Relaxed surfaces of Ga5P3Se3 (Pmm2)

Miller indices refer to the conventional cell with roughly a = 3.9 Å, b = 11.4 Å, c = 5.4 Å. A slab's termination, or an adsorbate's site, needn't be the most stable one. Unless it was free, the lattice is the bulk crystal's, which may come from another functional.

A (010) slab (10 Ga, 6 P and 6 Se atoms), relaxed in r2SCAN+rVV10 with the first 8 atoms held:
22
Lattice="5.4795 0 0 0 7.6878 0 0 0 23.6571" pbc="T T F"
Ga 5.477 0 10.844
P 4.116 1.922 10.807
Ga 5.477 3.844 10.844
P 4.116 5.766 10.807
P 1.39 0 12.733
Ga 2.753 1.922 12.733
P 1.39 3.844 12.733
Ga 2.753 5.766 12.733
Se 3.915 2.648 6.838
Se 3.931 5.052 6.859
Se 1.353 0.002 8.705
Ga 2.795 2.035 8.849
Se 1.17 3.84 8.797
Ga 2.778 5.655 8.852
Ga 5.447 0.093 14.616
Ga 5.456 3.751 14.619
P 4.161 5.765 14.641
P 4.022 1.924 14.726
Ga 2.387 5.766 16.108
Se 1.252 0.03 16.714
Se 1.25 3.818 16.723
Ga 3.238 1.922 17.194

A (010) slab (10 Ga, 6 P and 6 Se atoms), relaxed in r2SCAN+rVV10:
22
Lattice="5.4795 0 0 0 7.6878 0 0 0 25.4654" pbc="T T F"
Se 4.375 1.922 7.007
Se 1.237 0.015 8.694
Ga 2.945 1.922 8.695
Se 1.237 3.829 8.694
Ga 2.484 5.766 9.31
Ga 0.004 0.062 10.815
P 4.065 1.922 10.797
Ga 0.004 3.782 10.815
P 4.201 5.766 10.834
P 1.392 0 12.733
Ga 2.765 1.922 12.735
P 1.392 3.844 12.733
Ga 2.765 5.766 12.73
P 4.201 1.922 14.631
Ga 0.004 3.906 14.651
P 4.065 5.766 14.668
Ga 0.004 7.626 14.651
Ga 2.484 1.922 16.155
Se 1.237 3.858 16.771
Ga 2.945 5.766 16.77
Se 1.237 7.673 16.771
Se 4.375 5.766 18.458

A (100) slab (15 Ga, 9 P and 9 Se atoms), relaxed in r2SCAN+rVV10 with the first 11 atoms held:
33
Lattice="5.4795 0 0 0 11.5254 0 0 0 23.5497" pbc="T T F"
Se 4.199 0 10.814
Ga 2.799 1.875 10.814
P 4.116 3.837 10.814
Ga 2.753 5.763 10.814
P 4.116 7.688 10.814
Ga 2.799 9.65 10.814
Se 1.268 1.808 12.736
Ga 5.477 3.874 12.736
P 1.39 5.763 12.736
Ga 5.477 7.652 12.736
Se 1.268 9.717 12.736
Se 3.849 0 6.323
P 4.278 3.844 6.773
P 4.278 7.681 6.773
Ga 3.07 1.966 7.342
Ga 3.07 9.559 7.342
Ga 3.112 5.763 7.368
Se 1.244 1.767 8.864
Ga 5.437 3.874 8.851
P 1.366 5.763 8.881
Ga 5.437 7.651 8.851
Se 1.244 9.758 8.864
P 4.084 3.822 14.632
P 4.084 7.703 14.632
Se 4.212 0 14.743
Ga 2.752 5.763 14.724
Ga 2.764 1.832 14.787
Ga 2.764 9.694 14.787
Ga 0.386 3.905 16.131
Ga 0.386 7.62 16.131
Se 1.352 1.883 16.688
Se 1.352 9.642 16.688
P 1.549 5.763 16.767

A (132) slab (30 Ga, 18 P and 18 Se atoms), relaxed in r2SCAN+rVV10 with the first 22 atoms held:
66
Lattice="9.4407 0 0 -0.0502 13.3279 0 0 0 23.7795" pbc="T T F"
Se 0.686 4.406 10.829
Se 6.996 0.159 10.942
Ga 3.078 11.1 10.939
Ga 0.009 0.035 11.022
Se 3.952 2.204 11.02
Ga 3.139 4.398 10.975
P 7.034 6.677 10.959
Ga 9.389 6.712 10.971
P 3.887 8.897 10.971
Ga 6.243 8.899 10.967
P 0.723 11.128 10.964
Se 6.996 3.286 12.758
Se 0.822 1.084 12.949
Ga 0.009 3.278 12.905
P 3.904 5.556 12.888
Ga 6.259 5.592 12.9
P 0.757 7.776 12.9
Ga 3.113 7.779 12.896
P 7.034 10.007 12.893
Ga 9.389 9.979 12.868
Se 3.816 12.366 12.871
Ga 6.269 12.243 12.951
Se 1.051 5.025 6.107
P 3.722 8.832 6.921
P 0.639 10.995 6.92
Se 3.84 2.194 6.953
Se 6.914 6.706 6.963
P 6.917 13.25 6.953
Ga 9.393 6.473 7.279
Ga 9.124 12.992 7.54
Ga 6.076 1.975 7.604
Ga 5.903 8.773 7.561
Ga 2.852 10.88 7.557
Se 7.357 3.47 8.82
Se 3.774 5.48 8.852
Ga 6.204 12.249 8.939
Ga 3.154 1.248 9.009
Se 0.68 1.304 9.004
Ga 6.201 5.507 9.041
Ga 3.085 7.824 8.985
Ga -0.03 10.029 8.973
P 0.719 7.8 9.05
P 7.044 10.059 9.079
P 3.852 12.305 9.081
Se 3.875 2.196 14.598
P 0.797 4.448 14.779
P 7.085 6.684 14.813
P 3.947 8.91 14.83
Se 0.68 11.239 14.848
Ga 6.374 2.151 14.899
Ga 3.155 4.505 14.889
Ga 0.002 6.662 14.864
Ga 6.307 8.915 14.86
Ga 3.141 11.113 14.866
Se 7.001 13.24 14.96
Ga 2.847 0.955 16.347
Ga 6.09 5.229 16.311
Ga 2.984 7.438 16.329
Ga 9.295 9.524 16.336
Ga 9.209 3.178 16.41
P 6.974 3.198 16.941
P 3.878 5.409 16.944
Se 7.071 9.933 16.873
Se 3.691 12.211 16.893
P 0.766 7.536 16.951
Se 0.943 1.516 17.545

A (121) slab (20 Ga, 12 P and 12 Se atoms), relaxed in r2SCAN+rVV10 with the first 17 atoms held:
44
Lattice="6.6933 0 0 -2.2783 13.1318 0 0 0 25.0117" pbc="T T F"
P -0.013 7.877 10.444
Ga -0.002 3.401 10.683
Ga -1.091 9.962 10.721
P 4.473 2.989 11.36
Se 3.245 9.688 11.362
Ga 3.358 5.054 11.597
P 1.138 4.675 12.29
Se 0.055 11.222 12.325
Ga 1.187 0.121 12.518
Ga -0.002 6.716 12.494
Se 3.245 12.862 13.095
P 4.473 6.369 13.206
Ga 4.484 1.892 13.445
Ga 3.395 8.454 13.483
P 2.266 1.481 14.122
Se 1.038 8.179 14.124
Ga 1.15 3.546 14.358
Se 3.22 2.774 7.542
P 2.369 9.085 7.565
Ga 4.715 8.71 7.762
Ga 2.054 4.581 8.405
Se -1.012 10.93 8.43
Ga 1.442 11.025 8.385
P -0.201 4.408 8.464
Ga -1.103 6.548 8.804
Se 2.499 12.885 9.213
Ga 3.403 1.686 9.636
P 3.355 6.144 9.554
Ga 2.183 8.146 9.697
Se 1.077 1.22 10.346
P 5.627 3.262 14.952
Ga 4.522 5.281 15.264
Se 4.185 9.874 15.379
Ga 3.321 12.23 15.407
P 2.419 4.552 16.051
Se 0.998 11.766 16.064
Ga 1.816 1.063 16.393
Ga 1.082 6.594 16.431
Ga 2.062 9.713 16.587
Ga 5.026 2.085 16.827
Se 5.514 6.473 17.023
P 6.466 0.265 17.246
P 2.905 2.887 17.558
Se 1.948 8.041 18.128

A (100) slab (30 Ga, 18 P and 18 Se atoms), relaxed in r2SCAN+rVV10:
66
Lattice="5.4795 0 0 0 23.0507 0 0 0 25.4717" pbc="T T F"
P 1.482 17.288 6.642
Se 1.277 13.392 6.744
Se 1.277 21.184 6.744
Ga 0.321 15.428 7.288
Ga 0.321 19.148 7.288
Se 4.032 0.131 8.429
Se 4.032 11.394 8.429
Ga 2.681 13.348 8.659
Ga 2.693 17.288 8.686
Ga 2.681 21.228 8.659
P 4.237 3.872 8.825
P 4.237 7.653 8.825
P 4.027 15.331 8.789
P 4.027 19.245 8.789
Ga 3.049 1.976 9.377
Ga 3.049 9.549 9.377
Ga 3.084 5.763 9.452
Se 1.219 13.31 10.674
Ga 5.418 15.395 10.704
P 1.341 17.288 10.656
Ga 5.418 19.181 10.704
Se 1.219 21.266 10.674
Se 1.22 1.785 10.93
Ga 5.415 3.876 10.866
Ga 5.415 7.649 10.866
Se 1.22 9.74 10.93
P 1.337 5.763 10.976
Ga 2.731 13.413 12.572
P 4.081 15.355 12.635
Ga 2.71 17.288 12.562
P 4.081 19.221 12.635
Ga 2.731 21.163 12.572
Se 4.131 0 12.736
Se 4.131 11.525 12.736
P 4.081 3.83 12.836
P 4.081 7.696 12.836
Ga 2.731 1.888 12.9
Ga 2.71 5.763 12.91
Ga 2.731 9.638 12.9
Se 1.22 13.311 14.542
P 1.337 17.288 14.496
Se 1.22 21.265 14.542
Ga 5.415 15.401 14.606
Ga 5.415 19.175 14.606
Se 1.219 1.785 14.797
Ga 5.418 3.869 14.768
P 1.341 5.763 14.816
Ga 5.418 7.656 14.768
Se 1.219 9.74 14.797
Ga 3.084 17.288 16.02
Ga 3.049 13.502 16.095
Ga 3.049 21.074 16.095
P 4.237 15.398 16.647
P 4.237 19.179 16.647
P 4.027 3.806 16.682
P 4.027 7.719 16.682
Ga 2.681 1.823 16.813
Ga 2.693 5.763 16.786
Ga 2.681 9.703 16.813
Se 4.032 11.657 17.042
Se 4.032 22.92 17.042
Ga 0.321 3.903 18.183
Ga 0.321 7.622 18.183
Se 1.277 1.867 18.728
Se 1.277 9.659 18.728
P 1.482 5.763 18.83
